Relaxed structures: Cm ScAl3N4(010) [wurtzite (11-20)] on F-43m CdS(110)

2 cells of ScAl3N4(010) on 5 of CdS(110), with [001] along [001]; the film is strained by +4.8% and +2.5% in the plane and −2.1% along its normal. The learned potential PET-MAD placed the film on the substrate, for up to three pairs of terminations. DFT then relaxed up to 6 Å on each side of the interface, with the rest of the substrate held and the rest of the film rigid, and the same atoms of each slab alone.

The strained slab of Cm ScAl3N4(010) [wurtzite (11-20)] alone (72 Al, 96 N and 24 Sc atoms), relaxed in r2SCAN+rVV10:
192
Lattice="0 5.862 0 -20.7254 0 0 0 0 30.72" pbc="T T F"
Sc -16.363 5.403 6.548
Sc -6 5.403 6.548
N -11.894 3.578 6.66
N -1.532 3.578 6.66
N -16.971 3.528 6.92
N -6.608 3.528 6.92
N -19.577 5.249 6.941
N -9.214 5.249 6.941
Al -11.023 5.114 7.02
Al -0.661 5.114 7.02
N -14.441 5.298 6.964
N -4.079 5.298 6.964
Al -13.65 3.683 7.074
Al -3.287 3.683 7.074
Al -18.751 3.638 7.16
Al -8.388 3.638 7.16
N -17.006 0.663 8.164
N -6.643 0.663 8.164
Sc -11.199 2.381 8.152
Sc -0.836 2.381 8.152
N -11.775 0.359 8.317
N -1.412 0.359 8.317
Al -18.899 0.52 8.304
Al -13.711 0.461 8.329
Al -8.536 0.52 8.303
Al -3.348 0.461 8.329
Al -16.303 2.431 8.281
N -14.293 2.394 8.322
Al -5.941 2.431 8.281
N -3.93 2.394 8.322
N -19.451 2.396 8.359
N -9.088 2.396 8.359
Sc -16.339 5.324 9.749
Sc -5.976 5.324 9.749
N -11.791 3.515 9.815
N -1.428 3.515 9.815
N -16.898 3.278 9.915
N -6.535 3.278 9.915
Al -13.707 3.427 9.927
Al -3.344 3.427 9.927
N -19.445 5.302 9.906
N -14.23 5.328 9.923
Al -11.103 5.296 9.9
N -9.082 5.303 9.906
N -3.867 5.328 9.923
Al -0.74 5.296 9.9
Al -18.824 3.349 9.957
Al -8.461 3.349 9.957
N -16.95 0.561 11.399
N -6.587 0.561 11.399
Al -16.268 2.345 11.441
Al -5.905 2.345 11.441
N -14.254 2.354 11.448
Sc -11.152 2.382 11.408
N -3.892 2.354 11.449
Sc -0.789 2.382 11.408
N -11.704 0.342 11.453
N -1.342 0.342 11.453
Al -13.637 0.412 11.459
Al -3.275 0.412 11.459
Al -18.862 0.458 11.453
Al -8.5 0.458 11.453
N -19.404 2.363 11.473
N -9.041 2.363 11.473
Al -18.798 3.336 13.009
N -16.863 3.266 13.009
Al -8.436 3.336 13.009
N -6.5 3.266 13.009
Al -13.695 3.389 13.007
Al -3.332 3.389 13.007
N -11.797 3.506 13.009
N -1.435 3.506 13.009
N -19.439 5.277 13.007
Sc -16.311 5.306 13.009
N -14.195 5.305 13.009
Al -11.089 5.269 13.009
N -9.076 5.277 13.007
Sc -5.948 5.306 13.009
N -3.833 5.305 13.009
Al -0.726 5.269 13.009
N -11.681 0.335 14.577
N -1.319 0.335 14.577
Al -13.617 0.405 14.577
Al -3.254 0.405 14.577
Al -18.876 0.458 14.575
Al -8.514 0.458 14.575
N -16.979 0.575 14.577
N -6.616 0.575 14.577
Al -16.27 2.338 14.577
N -14.258 2.346 14.575
Al -5.908 2.338 14.577
N -3.895 2.346 14.575
N -19.377 2.374 14.577
Sc -11.129 2.375 14.577
N -9.014 2.374 14.577
Sc -0.766 2.375 14.577
Al -18.798 3.336 16.145
N -16.863 3.266 16.145
Al -8.436 3.336 16.145
N -6.5 3.266 16.145
Al -13.695 3.389 16.143
Al -3.332 3.389 16.143
N -11.797 3.506 16.145
N -1.435 3.506 16.145
N -19.439 5.277 16.143
Sc -16.311 5.306 16.145
N -14.195 5.305 16.145
Al -11.089 5.269 16.145
N -9.076 5.277 16.143
Sc -5.948 5.306 16.145
N -3.833 5.305 16.145
Al -0.726 5.269 16.145
N -11.681 0.335 17.713
N -1.319 0.335 17.713
Al -13.617 0.405 17.713
Al -3.254 0.405 17.713
Al -18.876 0.458 17.711
Al -8.514 0.458 17.711
N -16.979 0.575 17.713
N -6.616 0.575 17.713
Al -16.27 2.338 17.713
N -14.258 2.346 17.711
Al -5.908 2.338 17.713
N -3.895 2.346 17.711
N -19.377 2.374 17.713
Sc -11.129 2.375 17.713
N -9.014 2.374 17.713
Sc -0.766 2.375 17.713
Al -18.798 3.336 19.281
N -16.863 3.266 19.281
Al -8.436 3.336 19.281
N -6.5 3.266 19.281
Al -13.695 3.389 19.279
Al -3.332 3.389 19.279
N -11.797 3.506 19.281
N -1.435 3.506 19.281
N -19.439 5.277 19.279
Sc -16.311 5.306 19.281
N -14.195 5.305 19.281
Al -11.089 5.269 19.281
N -9.076 5.277 19.279
Sc -5.948 5.306 19.281
N -3.833 5.305 19.281
Al -0.726 5.269 19.281
N -11.698 0.349 20.82
N -1.336 0.349 20.82
Al -13.628 0.421 20.785
Al -3.265 0.421 20.785
Al -18.88 0.478 20.796
Al -8.517 0.478 20.796
Al -16.281 2.349 20.825
Al -5.918 2.349 20.825
N -19.396 2.388 20.806
N -14.261 2.364 20.824
N -9.033 2.388 20.806
N -3.898 2.364 20.824
N -16.968 0.569 20.893
N -6.606 0.569 20.893
Sc -11.143 2.401 20.922
Sc -0.78 2.401 20.922
N -16.943 3.269 22.412
N -6.58 3.269 22.412
Al -18.881 3.38 22.408
Al -13.704 3.431 22.415
Al -8.518 3.38 22.408
Al -3.341 3.431 22.415
N -19.458 5.314 22.407
N -14.247 5.309 22.373
N -9.095 5.314 22.407
N -3.884 5.309 22.373
Al -11.112 5.351 22.446
Al -0.749 5.351 22.446
N -11.808 3.568 22.539
N -1.446 3.568 22.539
Sc -16.365 5.301 22.552
Sc -6.002 5.301 22.552
Al -13.555 0.673 23.587
Al -3.192 0.673 23.587
Al -18.814 0.744 23.658
Al -8.451 0.744 23.658
Al -16.185 2.158 23.695
Al -5.822 2.158 23.695
N -11.775 0.549 23.839
N -1.413 0.549 23.839
N -14.372 2.294 23.783
N -4.009 2.294 23.783
N -19.607 2.359 23.777
N -9.244 2.359 23.777
N -17.057 0.624 24.044
N -6.694 0.624 24.044
Sc -11.182 2.437 24.165
Sc -0.819 2.437 24.165
